Relaxed point defects in Sr2Zn3In5 (Ibam)

Each is one defect in a periodic cell, named by the atoms that it adds and removes. Nearby atoms may have rearranged, and its site needn't be the most stable one. Unless it was free, the lattice is the bulk crystal's, which may come from another functional.

One Sr vacancy (In30Sr11Zn18), relaxed in r2SCAN:
59
Lattice="11.8424 0 0 -5.9212 6.4877 -9.6976 0 25.951 -19.3952" pbc="T T T"
In 5.94 29.123 -24.247
Zn 0.042 25.994 -24.092
Zn -4.332 24.331 -22.66
In -1.71 24.396 -22.674
Sr 2.981 24.285 -22.621
Zn 4.335 27.532 -22.619
Sr 8.875 27.601 -22.629
In 1.732 27.456 -22.421
Zn -0.088 25.905 -21.121
In 0.06 22.732 -20.978
In 5.911 22.76 -21.014
In 5.921 25.949 -20.999
In -4.225 20.987 -19.395
Zn -1.589 21.095 -19.395
Sr 2.964 21.132 -19.395
Sr 8.874 24.289 -19.395
Zn 4.302 24.353 -19.395
In 1.712 24.788 -19.395
Zn 5.923 19.433 -17.889
In -0.032 19.479 -17.763
In 0.06 22.732 -17.813
In 5.911 22.76 -17.776
Sr 2.947 17.773 -16.197
In 4.308 20.888 -16.164
Zn 1.647 21.067 -16.19
Zn -1.656 17.86 -16.148
In 7.54 18.016 -16.142
Sr 8.865 21.12 -16.115
In 0.013 16.219 -14.596
In -0.004 19.457 -14.565
In 5.918 12.969 -14.528
In 5.94 16.148 -14.543
In 1.618 11.529 -12.951
Sr 2.944 14.632 -12.978
Sr -2.974 11.285 -12.896
Zn 4.265 11.372 -12.945
In -1.613 14.4 -12.929
Zn 7.568 14.579 -12.903
In -0.012 9.669 -11.305
In 5.9 9.813 -11.295
In 5.889 12.991 -11.33
Zn 0.002 12.945 -11.204
In 4.283 7.941 -9.698
Zn 1.639 8.087 -9.698
Sr 2.95 11.315 -9.698
Zn 7.508 11.421 -9.698
In 10.124 11.401 -9.698
In 0 6.486 -8.094
In -0.012 9.669 -8.09
In 5.9 9.813 -8.101
Zn 5.833 6.441 -7.972
In 7.653 7.993 -6.672
Sr -2.94 4.822 -6.471
Sr 2.954 8.138 -6.463
Zn 10.256 8.069 -6.474
Zn 1.589 4.867 -6.432
In 4.211 4.933 -6.419
Zn 5.963 6.531 -5
In 0.013 3.243 -4.799

One Zn vacancy (In30Sr12Zn17), relaxed in r2SCAN:
59
Lattice="11.8424 0 0 -5.9212 6.4877 -9.6976 0 25.951 -19.3952" pbc="T T T"
In 5.899 29.164 -24.264
Zn 0 25.951 -24.166
Zn -4.325 24.33 -22.628
Sr 2.949 24.313 -22.599
In -1.695 24.414 -22.63
In 1.695 27.488 -22.63
Zn 4.325 27.572 -22.628
Sr 8.893 27.589 -22.599
Zn 0 25.951 -21.098
In 0.022 22.676 -20.992
In 5.871 22.769 -20.99
In 5.921 25.951 -20.991
In -4.275 20.928 -19.415
Zn -1.627 21.053 -19.411
Sr 2.939 21.148 -19.384
Sr 8.848 24.239 -19.425
Zn 4.227 24.397 -19.359
In 1.528 24.617 -19.277
In 0 19.463 -17.779
Zn 5.921 19.463 -17.779
In 0 22.651 -17.779
In 5.921 22.77 -17.779
Sr 2.939 17.778 -16.174
Sr 8.904 21.148 -16.174
Zn -1.627 17.874 -16.147
In 7.567 17.998 -16.143
In 4.275 20.928 -16.143
Zn 1.627 21.053 -16.147
In 5.871 16.157 -14.568
In 0.022 16.25 -14.566
Zn 0 12.975 -14.46
In 0 19.463 -14.546
Sr -2.949 11.338 -12.958
Sr 2.949 14.613 -12.958
In 1.695 11.438 -12.928
Zn 4.325 11.354 -12.93
In -1.695 14.513 -12.928
Zn 7.517 14.597 -12.93
Zn 0 12.975 -11.392
In 0.05 9.67 -11.292
In 5.899 9.762 -11.294
In 5.921 12.975 -11.314
Zn 1.694 8.042 -9.661
Sr -2.927 8.2 -9.727
Sr 2.982 11.29 -9.687
Zn 7.548 11.386 -9.713
In 10.196 11.51 -9.717
In 4.393 7.821 -9.58
In 0 6.488 -8.081
In 0 9.668 -8.081
In 5.921 9.788 -8.081
In 4.393 5.154 -6.583
In 7.449 7.821 -6.583
Zn 1.694 4.934 -6.501
Zn 10.148 8.042 -6.501
Sr -2.927 4.776 -6.436
Sr 2.927 8.2 -6.436
In 0.05 3.306 -4.871
In 0 6.488 -4.87

One In vacancy (In29Sr12Zn18), relaxed in r2SCAN:
59
Lattice="11.8424 0 0 -5.9212 6.4877 -9.6976 0 25.951 -19.3952" pbc="T T T"
In 5.863 25.938 -24.229
In 5.941 29.137 -24.206
Sr 2.959 24.294 -22.561
Zn -4.285 24.353 -22.628
In -1.609 24.52 -22.604
In 1.609 27.401 -22.617
Zn 4.268 27.527 -22.62
Sr 8.921 27.646 -22.548
In -0.03 22.624 -20.969
In 5.964 22.762 -21.016
In 5.96 25.973 -20.99
Zn -0.05 26.024 -20.869
Sr 2.979 21.155 -19.398
Sr 8.911 24.322 -19.368
Zn 4.313 24.372 -19.394
In 1.658 24.451 -19.381
In -4.288 20.922 -19.328
Zn -1.624 20.989 -19.303
In 0.016 22.612 -17.751
In 5.916 22.789 -17.759
In -0.142 19.263 -17.635
Zn 6.006 19.394 -17.595
Sr 2.962 17.817 -16.131
In 7.92 17.926 -16.136
Zn 1.593 21.018 -16.147
In 4.248 20.972 -16.134
Sr 8.856 21.176 -16.127
In -0.161 16.443 -14.734
Zn 6.008 19.392 -14.684
Zn 0.054 12.996 -14.537
In 5.901 13 -14.502
In 5.98 16.23 -14.548
In -1.631 14.536 -12.989
Sr -2.95 11.333 -12.882
Zn 4.317 11.394 -12.861
In 1.666 11.492 -12.887
Sr 2.951 14.649 -12.901
Zn 7.553 14.583 -12.911
In -0.017 9.666 -11.285
Zn -0.017 13.027 -11.344
In 5.963 12.981 -11.252
In 5.956 9.786 -11.228
Sr -2.947 8.15 -9.689
Sr 2.969 11.315 -9.7
In 10.216 11.541 -9.651
Zn 1.648 8.11 -9.637
Zn 7.541 11.352 -9.592
In 4.308 8.115 -9.513
In -0.015 6.518 -8.053
Zn 5.951 6.491 -8.065
Zn 6.011 9.837 -8.095
In 0.047 9.747 -8.009
In 7.513 8.097 -6.496
Sr -2.98 4.87 -6.435
Zn 1.619 4.917 -6.431
In 4.283 5.003 -6.434
Sr 2.937 8.115 -6.428
Zn 10.196 8.132 -6.432
In -0.008 3.322 -4.808
